Relaxed structures from a DFT study of CH3C(CH)CH3 adsorbed on Mo/N-terminated β-Mo2N(001)

They can include metastable forms and reference structures, such as a clean host or a free molecule. Learned potentials proposed many of the starting structures, and made any amorphous part.

A slab (C4H7Mo72N36), relaxed in rev-vdW-DF2 with the first 72 atoms held:
119
Lattice="12.0037 0 0 -3.0009 9.0027 0 0 0 27.5" pbc="T T F"
Mo 1.511 1.5 6
Mo 7.512 1.5 6
Mo -1.49 4.501 6
Mo 4.511 4.501 6
Mo 1.51 7.502 6
Mo 7.512 7.502 6
N 0.01 0 6.094
N 6.012 0 6.094
N 3.011 3.001 6.094
N 9.013 3.001 6.094
N 0.01 6.002 6.094
N 6.012 6.002 6.094
Mo 4.511 1.5 6.189
Mo 10.513 1.5 6.189
Mo 1.511 4.501 6.189
Mo 7.512 4.501 6.189
Mo -1.49 7.502 6.189
Mo 4.511 7.502 6.189
Mo 3.011 0 7.997
Mo 9.013 0 7.997
Mo 0.01 3.001 7.997
Mo 6.012 3.001 7.997
Mo 3.011 6.002 7.997
Mo 9.013 6.002 7.997
N 1.511 1.5 8.091
N 7.512 1.5 8.091
N -1.49 4.501 8.091
N 4.511 4.501 8.091
N 1.51 7.502 8.091
N 7.512 7.502 8.091
Mo 0.01 0 8.185
Mo 6.012 0 8.185
Mo 3.011 3.001 8.185
Mo 9.013 3.001 8.185
Mo 0.01 6.002 8.185
Mo 6.012 6.002 8.185
Mo 4.511 1.5 9.993
Mo 10.513 1.5 9.993
Mo 1.511 4.501 9.993
Mo 7.512 4.501 9.993
Mo -1.49 7.502 9.993
Mo 4.511 7.502 9.993
N 3.011 0 10.088
N 9.013 0 10.088
N 0.01 3.001 10.088
N 6.012 3.001 10.088
N 3.011 6.002 10.088
N 9.013 6.002 10.088
Mo 1.511 1.5 10.182
Mo 7.512 1.5 10.182
Mo -1.49 4.501 10.182
Mo 4.511 4.501 10.182
Mo 1.51 7.502 10.182
Mo 7.512 7.502 10.182
Mo 0.01 0 11.99
Mo 6.012 0 11.99
Mo 3.011 3.001 11.99
Mo 9.013 3.001 11.99
Mo 0.01 6.002 11.99
Mo 6.012 6.002 11.99
N 4.511 1.5 12.084
N 10.513 1.5 12.084
N 1.511 4.501 12.084
N 7.512 4.501 12.084
N -1.49 7.502 12.084
N 4.511 7.502 12.084
Mo 3.011 0 12.178
Mo 9.013 0 12.178
Mo 0.01 3.001 12.178
Mo 6.012 3.001 12.178
Mo 3.011 6.002 12.178
Mo 9.013 6.002 12.178
N 0.001 6.004 14.049
N 0.008 0.007 14.067
N 3.022 2.992 14.059
N 9.011 2.998 14.063
Mo 4.502 4.492 14.128
N 6.014 5.999 14.053
Mo 1.507 7.5 14.143
N 3.02 8.986 14.056
Mo 1.531 1.517 14.176
Mo 7.527 1.487 14.16
Mo -1.486 4.503 14.156
Mo 1.491 4.487 14.203
Mo 4.564 7.546 14.245
Mo 7.511 7.504 14.166
Mo 4.504 1.491 14.254
Mo 10.509 1.5 14.275
Mo 7.504 4.499 14.262
Mo -1.472 7.516 14.269
Mo 3.019 0.024 15.996
Mo 6.028 0.035 16.047
Mo -0.002 2.998 15.974
Mo 6.002 2.997 15.981
Mo 6.04 6.034 16.049
Mo 9.018 6.002 15.984
Mo 6.016 8.999 15.983
Mo 8.964 3.01 16.059
Mo 2.848 3.11 16.124
Mo 0.081 5.941 16.057
Mo 2.971 5.957 16.087
Mo -2.982 8.974 16.06
N 4.572 4.486 16.231
N 1.481 1.477 16.331
N 10.491 4.502 16.297
N 1.504 7.558 16.275
N 7.527 1.492 16.35
N 7.52 7.512 16.351
C 1.969 4.555 17.525
H 0.856 4.606 17.765
C 2.717 5.494 18.338
H 4.479 4.216 18.598
H 0.989 6.796 18.698
C 3.968 5.054 19.083
H 4.683 5.887 19.196
C 1.943 6.507 19.165
H 2.525 7.43 19.324
H 3.684 4.732 20.103
H 1.723 6.086 20.164

A slab (C4H7Mo72N36), relaxed in rev-vdW-DF2 with the first 72 atoms held:
119
Lattice="12.0037 0 0 -3.0009 9.0027 0 0 0 27.5" pbc="T T F"
Mo 1.511 1.5 6
Mo 7.512 1.5 6
Mo -1.49 4.501 6
Mo 4.511 4.501 6
Mo 1.51 7.502 6
Mo 7.512 7.502 6
N 0.01 0 6.094
N 6.012 0 6.094
N 3.011 3.001 6.094
N 9.013 3.001 6.094
N 0.01 6.002 6.094
N 6.012 6.002 6.094
Mo 4.511 1.5 6.189
Mo 10.513 1.5 6.189
Mo 1.511 4.501 6.189
Mo 7.512 4.501 6.189
Mo -1.49 7.502 6.189
Mo 4.511 7.502 6.189
Mo 3.011 0 7.997
Mo 9.013 0 7.997
Mo 0.01 3.001 7.997
Mo 6.012 3.001 7.997
Mo 3.011 6.002 7.997
Mo 9.013 6.002 7.997
N 1.511 1.5 8.091
N 7.512 1.5 8.091
N -1.49 4.501 8.091
N 4.511 4.501 8.091
N 1.51 7.502 8.091
N 7.512 7.502 8.091
Mo 0.01 0 8.185
Mo 6.012 0 8.185
Mo 3.011 3.001 8.185
Mo 9.013 3.001 8.185
Mo 0.01 6.002 8.185
Mo 6.012 6.002 8.185
Mo 4.511 1.5 9.993
Mo 10.513 1.5 9.993
Mo 1.511 4.501 9.993
Mo 7.512 4.501 9.993
Mo -1.49 7.502 9.993
Mo 4.511 7.502 9.993
N 3.011 0 10.088
N 9.013 0 10.088
N 0.01 3.001 10.088
N 6.012 3.001 10.088
N 3.011 6.002 10.088
N 9.013 6.002 10.088
Mo 1.511 1.5 10.182
Mo 7.512 1.5 10.182
Mo -1.49 4.501 10.182
Mo 4.511 4.501 10.182
Mo 1.51 7.502 10.182
Mo 7.512 7.502 10.182
Mo 0.01 0 11.99
Mo 6.012 0 11.99
Mo 3.011 3.001 11.99
Mo 9.013 3.001 11.99
Mo 0.01 6.002 11.99
Mo 6.012 6.002 11.99
N 4.511 1.5 12.084
N 10.513 1.5 12.084
N 1.511 4.501 12.084
N 7.512 4.501 12.084
N -1.49 7.502 12.084
N 4.511 7.502 12.084
Mo 3.011 0 12.178
Mo 9.013 0 12.178
Mo 0.01 3.001 12.178
Mo 6.012 3.001 12.178
Mo 3.011 6.002 12.178
Mo 9.013 6.002 12.178
N 6.022 5.989 14.026
N 0.008 -0.001 14.054
N 5.999 0.013 14.076
N 3 3.019 14.056
N 9.01 2.993 14.063
N 0.005 6.007 14.056
Mo 1.505 7.532 14.146
Mo 7.499 7.479 14.149
Mo 1.489 1.517 14.155
Mo 7.482 1.494 14.189
Mo 1.446 4.449 14.239
Mo -1.485 4.492 14.16
Mo 4.539 4.518 14.175
Mo 4.548 7.513 14.206
Mo 4.525 1.518 14.258
Mo 10.541 1.525 14.264
Mo 7.488 4.501 14.281
Mo -1.484 7.507 14.258
Mo 0.062 0.007 16.047
Mo 3.014 0.009 15.978
Mo 9.042 0.014 15.968
Mo 0.005 3.004 15.982
Mo 2.994 2.975 16.045
Mo 6.004 2.979 16.006
Mo 3.017 6.029 15.975
Mo 9.014 6.006 15.98
Mo 9.003 3.036 16.052
Mo -0.021 5.98 16.051
Mo 3.172 8.835 16.133
Mo 5.866 6.16 16.169
N 1.5 1.516 16.349
N 7.53 1.513 16.334
N 4.509 4.449 16.311
N -1.497 4.488 16.347
N 1.437 7.521 16.268
N 7.551 7.505 16.261
C 4.095 7.265 17.43
H 3.252 6.514 17.83
H 9.051 0.077 18.103
C 5.267 6.976 18.242
C 6.052 8.166 18.758
H 4.594 5.018 18.943
H 7.105 7.929 18.965
C 5.163 5.886 19.302
H 6.162 5.534 19.603
H 5.586 8.551 19.686
H 4.66 6.278 20.209

A slab (C4H7Mo72N36), relaxed in rev-vdW-DF2 with the first 72 atoms held:
119
Lattice="12.0037 0 0 -3.0009 9.0027 0 0 0 27.5" pbc="T T F"
Mo 1.511 1.5 6
Mo 7.512 1.5 6
Mo -1.49 4.501 6
Mo 4.511 4.501 6
Mo 1.51 7.502 6
Mo 7.512 7.502 6
N 0.01 0 6.094
N 6.012 0 6.094
N 3.011 3.001 6.094
N 9.013 3.001 6.094
N 0.01 6.002 6.094
N 6.012 6.002 6.094
Mo 4.511 1.5 6.189
Mo 10.513 1.5 6.189
Mo 1.511 4.501 6.189
Mo 7.512 4.501 6.189
Mo -1.49 7.502 6.189
Mo 4.511 7.502 6.189
Mo 3.011 0 7.997
Mo 9.013 0 7.997
Mo 0.01 3.001 7.997
Mo 6.012 3.001 7.997
Mo 3.011 6.002 7.997
Mo 9.013 6.002 7.997
N 1.511 1.5 8.091
N 7.512 1.5 8.091
N -1.49 4.501 8.091
N 4.511 4.501 8.091
N 1.51 7.502 8.091
N 7.512 7.502 8.091
Mo 0.01 0 8.185
Mo 6.012 0 8.185
Mo 3.011 3.001 8.185
Mo 9.013 3.001 8.185
Mo 0.01 6.002 8.185
Mo 6.012 6.002 8.185
Mo 4.511 1.5 9.993
Mo 10.513 1.5 9.993
Mo 1.511 4.501 9.993
Mo 7.512 4.501 9.993
Mo -1.49 7.502 9.993
Mo 4.511 7.502 9.993
N 3.011 0 10.088
N 9.013 0 10.088
N 0.01 3.001 10.088
N 6.012 3.001 10.088
N 3.011 6.002 10.088
N 9.013 6.002 10.088
Mo 1.511 1.5 10.182
Mo 7.512 1.5 10.182
Mo -1.49 4.501 10.182
Mo 4.511 4.501 10.182
Mo 1.51 7.502 10.182
Mo 7.512 7.502 10.182
Mo 0.01 0 11.99
Mo 6.012 0 11.99
Mo 3.011 3.001 11.99
Mo 9.013 3.001 11.99
Mo 0.01 6.002 11.99
Mo 6.012 6.002 11.99
N 4.511 1.5 12.084
N 10.513 1.5 12.084
N 1.511 4.501 12.084
N 7.512 4.501 12.084
N -1.49 7.502 12.084
N 4.511 7.502 12.084
Mo 3.011 0 12.178
Mo 9.013 0 12.178
Mo 0.01 3.001 12.178
Mo 6.012 3.001 12.178
Mo 3.011 6.002 12.178
Mo 9.013 6.002 12.178
N 11.995 0.004 14.046
Mo 1.515 1.513 14.131
N 3.016 2.989 14.063
N 9.014 3.001 14.052
Mo -1.493 4.521 14.137
N 0.007 6.007 14.073
N 6.005 5.988 14.058
Mo 7.491 7.52 14.149
N 3.022 8.983 14.058
Mo 10.453 1.447 14.227
Mo 4.52 1.478 14.244
Mo 7.514 1.493 14.155
Mo 1.509 4.488 14.236
Mo 4.502 4.479 14.169
Mo -1.491 7.522 14.243
Mo 1.489 7.494 14.182
Mo 7.51 4.488 14.257
Mo 4.534 7.503 14.266
Mo 6.019 0.017 16.048
Mo 9.008 0.003 15.984
Mo 6.036 2.993 15.976
Mo 9.007 2.971 16.045
Mo 0.058 3.089 16.044
Mo 2.993 5.975 16.014
Mo 9.004 6.02 15.978
Mo -2.988 8.979 16.041
Mo -0.008 9.001 15.982
Mo 3.002 3.062 16.14
Mo 0.095 5.936 16.114
Mo 6.088 6.014 16.051
N 1.493 1.486 16.253
N 7.519 1.485 16.347
N 4.607 4.516 16.28
N 10.415 4.531 16.256
N 1.504 7.544 16.317
N 7.512 7.537 16.347
C 0.75 4.392 17.565
C 2.183 4.286 17.908
H 3.437 2.36 17.965
H 2.918 6.479 17.988
H 0.019 4.571 18.391
C 2.668 3.007 18.569
C 2.845 5.503 18.558
H 1.849 2.31 18.788
H 3.862 5.295 18.917
H 2.216 5.832 19.407
H 3.274 3.202 19.466

A slab (C4H7Mo72N36), relaxed in rev-vdW-DF2 with the first 72 atoms held:
119
Lattice="12.0037 0 0 -3.0009 9.0027 0 0 0 27.5" pbc="T T F"
Mo 1.511 1.5 6
Mo 7.512 1.5 6
Mo -1.49 4.501 6
Mo 4.511 4.501 6
Mo 1.51 7.502 6
Mo 7.512 7.502 6
N 0.01 0 6.094
N 6.012 0 6.094
N 3.011 3.001 6.094
N 9.013 3.001 6.094
N 0.01 6.002 6.094
N 6.012 6.002 6.094
Mo 4.511 1.5 6.189
Mo 10.513 1.5 6.189
Mo 1.511 4.501 6.189
Mo 7.512 4.501 6.189
Mo -1.49 7.502 6.189
Mo 4.511 7.502 6.189
Mo 3.011 0 7.997
Mo 9.013 0 7.997
Mo 0.01 3.001 7.997
Mo 6.012 3.001 7.997
Mo 3.011 6.002 7.997
Mo 9.013 6.002 7.997
N 1.511 1.5 8.091
N 7.512 1.5 8.091
N -1.49 4.501 8.091
N 4.511 4.501 8.091
N 1.51 7.502 8.091
N 7.512 7.502 8.091
Mo 0.01 0 8.185
Mo 6.012 0 8.185
Mo 3.011 3.001 8.185
Mo 9.013 3.001 8.185
Mo 0.01 6.002 8.185
Mo 6.012 6.002 8.185
Mo 4.511 1.5 9.993
Mo 10.513 1.5 9.993
Mo 1.511 4.501 9.993
Mo 7.512 4.501 9.993
Mo -1.49 7.502 9.993
Mo 4.511 7.502 9.993
N 3.011 0 10.088
N 9.013 0 10.088
N 0.01 3.001 10.088
N 6.012 3.001 10.088
N 3.011 6.002 10.088
N 9.013 6.002 10.088
Mo 1.511 1.5 10.182
Mo 7.512 1.5 10.182
Mo -1.49 4.501 10.182
Mo 4.511 4.501 10.182
Mo 1.51 7.502 10.182
Mo 7.512 7.502 10.182
Mo 0.01 0 11.99
Mo 6.012 0 11.99
Mo 3.011 3.001 11.99
Mo 9.013 3.001 11.99
Mo 0.01 6.002 11.99
Mo 6.012 6.002 11.99
N 4.511 1.5 12.084
N 10.513 1.5 12.084
N 1.511 4.501 12.084
N 7.512 4.501 12.084
N -1.49 7.502 12.084
N 4.511 7.502 12.084
Mo 3.011 0 12.178
Mo 9.013 0 12.178
Mo 0.01 3.001 12.178
Mo 6.012 3.001 12.178
Mo 3.011 6.002 12.178
Mo 9.013 6.002 12.178
N 2.999 3.01 14.047
N 3.021 8.989 14.017
N 0.008 0.006 14.062
Mo 7.493 1.481 14.147
N 9.013 3 14.056
Mo 4.499 4.503 14.146
N 0.007 6.009 14.063
N 6.015 6.001 14.059
Mo 1.512 1.521 14.169
Mo 4.507 1.474 14.21
Mo -1.493 4.505 14.164
Mo 7.581 4.566 14.23
Mo 1.536 7.521 14.176
Mo 7.525 7.494 14.16
Mo 10.509 1.502 14.266
Mo 1.533 4.506 14.278
Mo -1.517 7.485 14.265
Mo 4.484 7.502 14.288
Mo 9.003 0.002 15.986
Mo 0.016 2.995 15.99
Mo 5.963 2.965 16.038
Mo 3.008 6.009 16.002
Mo 6.029 6.025 16.049
Mo 9.013 5.997 15.986
Mo -0.028 8.977 15.965
Mo 3.152 2.883 16.09
Mo 9.031 3.03 16.051
Mo 0.009 5.974 16.053
Mo 8.968 9.001 16.058
Mo 5.837 0.137 16.18
N 1.489 1.496 16.308
N 7.563 1.492 16.265
N -1.485 4.51 16.349
N 4.504 4.565 16.283
N 1.483 7.488 16.314
N 7.522 7.491 16.35
C 5.012 1.942 17.56
H 3.939 2.275 17.895
C 5.394 0.752 18.317
H 0.341 8.946 18.365
H 7.417 1.448 18.764
C 4.257 0.012 19
C 6.622 0.844 19.217
H 1.531 7.982 19.262
H 4.023 8.843 19.435
H 3.944 0.531 19.927
H 6.35 1.312 20.183

A slab (C4H7Mo72N36), relaxed in rev-vdW-DF2 with the first 72 atoms held:
119
Lattice="12.0037 0 0 -3.0009 9.0027 0 0 0 27.5" pbc="T T F"
Mo 1.511 1.5 6
Mo 7.512 1.5 6
Mo -1.49 4.501 6
Mo 4.511 4.501 6
Mo 1.51 7.502 6
Mo 7.512 7.502 6
N 0.01 0 6.094
N 6.012 0 6.094
N 3.011 3.001 6.094
N 9.013 3.001 6.094
N 0.01 6.002 6.094
N 6.012 6.002 6.094
Mo 4.511 1.5 6.189
Mo 10.513 1.5 6.189
Mo 1.511 4.501 6.189
Mo 7.512 4.501 6.189
Mo -1.49 7.502 6.189
Mo 4.511 7.502 6.189
Mo 3.011 0 7.997
Mo 9.013 0 7.997
Mo 0.01 3.001 7.997
Mo 6.012 3.001 7.997
Mo 3.011 6.002 7.997
Mo 9.013 6.002 7.997
N 1.511 1.5 8.091
N 7.512 1.5 8.091
N -1.49 4.501 8.091
N 4.511 4.501 8.091
N 1.51 7.502 8.091
N 7.512 7.502 8.091
Mo 0.01 0 8.185
Mo 6.012 0 8.185
Mo 3.011 3.001 8.185
Mo 9.013 3.001 8.185
Mo 0.01 6.002 8.185
Mo 6.012 6.002 8.185
Mo 4.511 1.5 9.993
Mo 10.513 1.5 9.993
Mo 1.511 4.501 9.993
Mo 7.512 4.501 9.993
Mo -1.49 7.502 9.993
Mo 4.511 7.502 9.993
N 3.011 0 10.088
N 9.013 0 10.088
N 0.01 3.001 10.088
N 6.012 3.001 10.088
N 3.011 6.002 10.088
N 9.013 6.002 10.088
Mo 1.511 1.5 10.182
Mo 7.512 1.5 10.182
Mo -1.49 4.501 10.182
Mo 4.511 4.501 10.182
Mo 1.51 7.502 10.182
Mo 7.512 7.502 10.182
Mo 0.01 0 11.99
Mo 6.012 0 11.99
Mo 3.011 3.001 11.99
Mo 9.013 3.001 11.99
Mo 0.01 6.002 11.99
Mo 6.012 6.002 11.99
N 4.511 1.5 12.084
N 10.513 1.5 12.084
N 1.511 4.501 12.084
N 7.512 4.501 12.084
N -1.49 7.502 12.084
N 4.511 7.502 12.084
Mo 3.011 0 12.178
Mo 9.013 0 12.178
Mo 0.01 3.001 12.178
Mo 6.012 3.001 12.178
Mo 3.011 6.002 12.178
Mo 9.013 6.002 12.178
N -0.003 0.025 14.054
N 3.026 2.991 14.062
N 9.016 3.007 14.061
N -0.003 6.012 14.063
N 6.014 5.997 14.057
Mo 1.506 7.49 14.149
N 3.027 8.982 14.05
Mo 1.526 1.501 14.154
Mo 4.521 1.469 14.246
Mo 7.526 1.492 14.155
Mo -1.498 4.518 14.161
Mo 1.547 4.536 14.171
Mo 4.512 4.493 14.155
Mo -1.5 7.537 14.245
Mo 7.5 7.51 14.154
Mo 10.474 1.475 14.261
Mo 7.515 4.501 14.27
Mo 4.561 7.538 14.251
Mo 6.015 0.027 16.044
Mo 9.008 -0.001 15.984
Mo 5.998 2.991 15.991
Mo 9.01 6.013 15.994
Mo 0.012 8.987 15.997
Mo 9.007 8.982 16.047
Mo 8.989 2.991 16.057
Mo 0.051 3.052 16.145
Mo 2.881 3.078 16.056
Mo 0.101 5.881 16.057
Mo 2.939 5.916 16.113
Mo 6.039 6.01 16.054
N 1.52 1.435 16.297
N 7.519 1.49 16.348
N 4.57 4.483 16.295
N 10.441 4.528 16.298
N 1.516 7.543 16.295
N 7.498 7.52 16.349
C 1.538 4.527 17.059
H -0.194 2.814 17.843
C 2.146 5.128 18.213
H 3.675 3.561 18.495
H 0.595 6.67 18.503
C 3.103 4.313 19.068
C 1.346 6.094 19.071
H 3.84 4.953 19.58
H 1.997 6.826 19.577
H 2.533 3.767 19.843
H 0.801 5.53 19.851
